Relaxed surfaces of Rb2TaLiO4 (C2221)

Miller indices refer to the conventional cell with roughly a = 8.3 Å, b = 8.3 Å, c = 8.2 Å. A slab's termination, or an adsorbate's site, needn't be the most stable one. Unless it was free, the lattice is the bulk crystal's, which may come from another functional.

A (110) slab (4 Li, 16 O, 8 Rb and 4 Ta atoms), relaxed in r2SCAN with the first 16 atoms held:
32
Lattice="5.9097 0 0 0 8.3577 0 0 0 26.4032" pbc="T T F"
O 1.497 4.677 10.821
Ta 4.133 0 11.446
Rb 4.342 4.179 11.652
O 2.363 7.86 11.677
O 5.236 6.902 11.784
Rb 1.249 2.089 11.939
Li 1.213 6.268 11.975
O 4.484 1.456 12.544
O 1.425 5.635 13.859
Li 4.697 2.089 14.429
Rb 4.661 6.268 14.465
O 0.674 2.723 14.619
O 3.546 3.681 14.727
Rb 1.568 0 14.751
Ta 1.776 4.179 14.957
O 4.412 0.498 15.582
Rb 4.475 6.01 7.858
O 1.327 5.582 7.973
Li 4.68 2.218 8.937
O 0.582 2.645 8.877
O 3.482 3.658 8.912
Rb 1.33 8.239 9.041
Ta 1.687 4.131 9.071
O 4.327 0.467 9.647
O 1.582 4.645 16.757
Ta 4.223 8.31 17.332
Rb 4.58 4.06 17.363
Li 1.229 6.397 17.466
O 5.327 6.823 17.526
O 2.427 7.836 17.492
O 4.583 1.403 18.43
Rb 1.435 1.831 18.545

A (111) slab (6 Li, 24 O, 12 Rb and 6 Ta atoms), relaxed in r2SCAN with the first 18 atoms held:
48
Lattice="5.9097 0 0 -0.0686 10.2358 0 0 0 30.2572" pbc="T T F"
Rb 4.342 4.307 12.657
Rb 1.499 9.341 12.775
Li 4.697 0.998 13.718
O 4.344 9.268 13.741
Li 1.213 5.827 14.127
O 0.674 1.405 14.239
O 5.236 6.454 14.337
O 2.363 7.298 14.802
O 3.546 2.125 14.88
Ta 4.133 7.838 14.901
O 1.425 4.221 15.3
Ta 1.776 2.399 15.356
Rb 4.661 4.389 16.16
Rb 1.249 9.26 16.51
O 4.484 8.393 16.638
O 1.566 1.782 17.091
Rb 4.411 0.895 17.482
Rb 1.568 5.93 17.6
Rb 1.329 2.245 8.102
O 4.082 2.459 8.872
Li 4.6 4.227 9.308
O 0.538 4.471 9.554
O 5.866 0.128 9.656
Li 1.303 9.181 9.661
Ta 4.325 1.064 10.072
O 3.397 5.376 10.132
O 2.78 10.19 10.059
O 1.208 7.464 10.373
Ta 1.61 5.647 10.526
Rb 4.403 7.884 10.949
Rb 1.398 2.332 11.716
O 4.491 1.724 11.791
O 1.439 5.137 12.286
Li 4.685 7.911 18.458
O 4.433 5.953 18.666
Li 1.268 2.391 19.02
O 0.626 8.305 18.994
O 5.318 3.063 19.07
O 2.461 3.889 19.564
O 3.522 9.141 19.579
Ta 4.227 4.427 19.697
Ta 1.761 9.148 20.193
O 1.325 0.689 20.432
Rb 4.583 1.224 21.072
O 4.574 4.819 21.48
Rb 4.701 7.59 21.581
O 1.718 8.134 21.748
Rb 1.498 5.19 21.835
